Relaxed surfaces of CoNi6Ga (P-6m2)

Miller indices refer to the conventional cell with roughly a = 4.9 Å, c = 16.1 Å. A slab's termination, or an adsorbate's site, needn't be the most stable one. Unless it was free, the lattice is the bulk crystal's, which may come from another functional.

A (0001) slab (4 Co, 4 Ga and 24 Ni atoms, net moment 17.4 μB), relaxed in PBEsol with the first 16 atoms held:
32
Lattice="4.9463 0 0 -2.4732 4.2837 0 0 0 28.1382" pbc="T T F"
Ga 0 0 11.056
Ni -1.224 2.149 11.054
Ni 1.224 2.149 11.054
Ni 0 4.269 11.054
Ni 0 1.437 13.103
Ga 2.473 1.428 13.079
Ni -1.228 3.565 13.103
Ni 1.228 3.565 13.103
Ni 1.223 0.706 15.134
Ni 3.723 0.706 15.134
Ni 0 2.856 15.13
Ni 2.473 2.871 15.134
Co 0 0 17.104
Co -1.234 2.143 17.104
Co 1.234 2.143 17.104
Co 0 4.281 17.104
Ga 0 0 6.878
Ni -1.233 2.144 7.063
Ni 1.233 2.144 7.063
Ni 0 4.28 7.063
Ni 1.251 0.722 9.034
Ni 3.695 0.722 9.034
Ni 2.473 2.839 9.034
Ni 0 2.856 9.034
Ni 1.231 0.711 19.072
Ni 3.715 0.711 19.072
Ni 0 2.856 19.068
Ni 2.473 2.862 19.072
Ni 0 1.433 21.052
Ni -1.232 3.567 21.052
Ni 1.232 3.567 21.052
Ga 2.473 1.428 21.261

A (10-10) slab (12 Co, 12 Ga and 72 Ni atoms, net moment 50.6 μB), relaxed in PBEsol with the first 44 atoms held:
96
Lattice="4.9463 0 0 0 16.1411 0 0 0 27.5835" pbc="T T F"
Ni 0 1.974 11.294
Ni 2.473 1.97 11.278
Ni 0 8.071 11.294
Ni 2.473 8.071 11.318
Ni 0 14.167 11.294
Ni 2.473 14.171 11.278
Co 1.234 0 12.006
Co 3.712 0 12.006
Ni 1.224 6.05 12
Ni 3.723 6.05 12
Ni 1.224 10.092 12
Ni 3.723 10.092 12
Ni 0 4.001 12.712
Ga 2.473 4.024 12.722
Ni 0 12.14 12.712
Ga 2.473 12.117 12.722
Ni 1.223 1.97 13.443
Ni 3.723 1.97 13.443
Ni 1.257 8.071 13.423
Ni 3.689 8.071 13.423
Ni 1.223 14.171 13.443
Ni 3.723 14.171 13.443
Co 0 0 14.149
Ga 0 6.047 14.149
Ga 0 10.094 14.149
Co 2.473 0 14.152
Ni 2.473 6.05 14.164
Ni 2.473 10.092 14.164
Ni 1.245 4.001 14.868
Ni 3.702 4.001 14.868
Ni 1.245 12.14 14.868
Ni 3.702 12.14 14.868
Ni 0 1.97 15.562
Ni 2.473 1.974 15.577
Ni 0 8.071 15.601
Ni 2.473 8.071 15.577
Ni 0 14.171 15.562
Ni 2.473 14.167 15.577
Co 1.239 0 16.29
Co 3.707 0 16.29
Ni 1.249 6.05 16.284
Ni 3.697 6.05 16.284
Ni 1.249 10.092 16.284
Ni 3.697 10.092 16.284
Ni 0 8.071 7.168
Ni 2.473 8.071 7.209
Ni 1.238 6.051 7.759
Ni 3.709 6.051 7.759
Ni 1.238 10.09 7.759
Ni 3.709 10.09 7.759
Ga 0 3.964 8.311
Ga 0 12.177 8.311
Ni 2.473 4.016 8.452
Ni 2.473 12.125 8.452
Ni 1.244 1.98 9.206
Ni 3.703 1.98 9.206
Ni 1.211 8.071 9.202
Ni 3.736 8.071 9.202
Ni 1.244 14.162 9.206
Ni 3.703 14.162 9.206
Co 0 0 9.873
Co 2.473 0 9.859
Ni 0 6.029 9.876
Ga 2.473 6.038 9.876
Ni 0 10.112 9.876
Ga 2.473 10.103 9.876
Ni 1.219 4 10.569
Ni 3.728 4 10.569
Ni 1.219 12.141 10.569
Ni 3.728 12.141 10.569
Ga 0 4.03 16.991
Ni 2.473 4.023 17.001
Ga 0 12.111 16.991
Ni 2.473 12.118 17.001
Ni 1.249 1.983 17.696
Ni 3.698 1.983 17.696
Ni 1.233 8.071 17.723
Ni 3.713 8.071 17.723
Ni 1.249 14.158 17.696
Ni 3.698 14.158 17.696
Co 0 0 18.392
Co 2.473 0 18.403
Ni 0 6.046 18.409
Ni 0 10.095 18.409
Ga 2.473 6.094 18.556
Ga 2.473 10.047 18.556
Ni 1.23 4.005 19.114
Ni 3.716 4.005 19.114
Ni 1.23 12.136 19.114
Ni 3.716 12.136 19.114
Ni 0 1.988 19.778
Ni 2.473 1.985 19.781
Ni 0 14.154 19.778
Ni 2.473 14.156 19.781
Co 1.23 0 20.415
Co 3.717 0 20.415

A (10-11) slab (12 Co, 12 Ga and 72 Ni atoms, net moment 51.4 μB), relaxed in PBEsol with the first 36 atoms held:
96
Lattice="4.9463 0 0 2.4732 16.6998 0 0 0 25.9206" pbc="T T F"
Co 3.707 15.052 10.63
Co 6.185 15.052 10.63
Ga 2.473 8.657 11.15
Ni 4.946 8.651 11.164
Ni 3.696 12.779 11.514
Ni 6.196 12.779 11.514
Ni 2.473 6.329 12.035
Ni 4.946 6.335 12.011
Ni 1.224 4.201 12.176
Ni 3.723 4.201 12.176
Ni 4.946 2.038 12.338
Ga 2.473 2.058 12.354
Ni 3.718 10.451 12.37
Ni 6.175 10.451 12.37
Ni 3.696 16.588 12.524
Ni 6.196 16.588 12.524
Co 2.473 14.502 12.702
Co 4.946 14.501 12.704
Ni 1.224 8.108 13.213
Ni 3.723 8.108 13.213
Ni 2.473 12.236 13.561
Ni 4.946 12.228 13.575
Ni 1.257 5.789 14.07
Ni 3.689 5.789 14.07
Ni 2.473 3.646 14.268
Ga 4.946 3.647 14.253
Ni 1.245 1.485 14.422
Ni 3.702 1.485 14.422
Ga 2.473 9.88 14.429
Ni 4.946 9.905 14.426
Ni 2.473 16.044 14.572
Ni 4.946 16.044 14.588
Co 3.712 13.953 14.77
Co 6.18 13.953 14.77
Ni 2.473 7.552 15.305
Ga 4.946 7.558 15.291
Ga 4.946 9.763 7.03
Ni 2.473 9.732 7.151
Ni 3.712 13.9 7.513
Ni 6.18 13.9 7.513
Ni 2.473 7.389 7.942
Ni 4.946 7.413 7.916
Ga 4.946 3.141 8.079
Ni 1.239 5.304 8.063
Ni 3.707 5.304 8.063
Ni 2.473 3.157 8.23
Ni 3.706 11.561 8.178
Ni 6.186 11.561 8.178
Ni 1.244 0.997 8.44
Ni 3.702 0.997 8.44
Co 2.473 15.612 8.584
Co 4.946 15.62 8.578
Ni 3.709 9.185 9.08
Ni 6.184 9.185 9.08
Ni 2.473 13.299 9.448
Ni 4.946 13.305 9.443
Ni 1.212 6.883 9.944
Ni 3.735 6.883 9.944
Ga 2.473 4.746 10.12
Ni 4.946 4.729 10.111
Ni 1.221 2.592 10.272
Ni 3.726 2.592 10.272
Ni 2.473 11 10.263
Ga 4.946 10.975 10.272
Ni 2.473 0.444 10.447
Ni 4.946 0.442 10.458
Ni 3.725 11.674 15.657
Ni 6.167 11.674 15.657
Ni 2.473 5.257 16.146
Ni 4.946 5.251 16.174
Ni 1.258 3.099 16.321
Ni 3.688 3.099 16.321
Ni 2.473 0.954 16.491
Ga 4.946 0.966 16.48
Ni 3.709 9.359 16.503
Ni 6.183 9.359 16.503
Ni 3.721 15.507 16.638
Ni 6.172 15.507 16.638
Co 2.473 13.408 16.812
Co 4.946 13.411 16.821
Ni 1.244 6.974 17.402
Ni 3.703 6.974 17.402
Ni 2.473 11.122 17.733
Ni 4.946 11.114 17.736
Ni 1.246 4.641 18.134
Ni 3.701 4.641 18.134
Ni 4.946 2.55 18.369
Ni 2.473 8.777 18.443
Ni 1.228 0.396 18.53
Ni 3.719 0.396 18.53
Ga 2.473 2.535 18.543
Ga 4.946 8.756 18.546
Ni 2.473 14.988 18.656
Ni 4.946 14.982 18.656
Co 3.702 12.91 18.77
Co 6.191 12.91 18.77
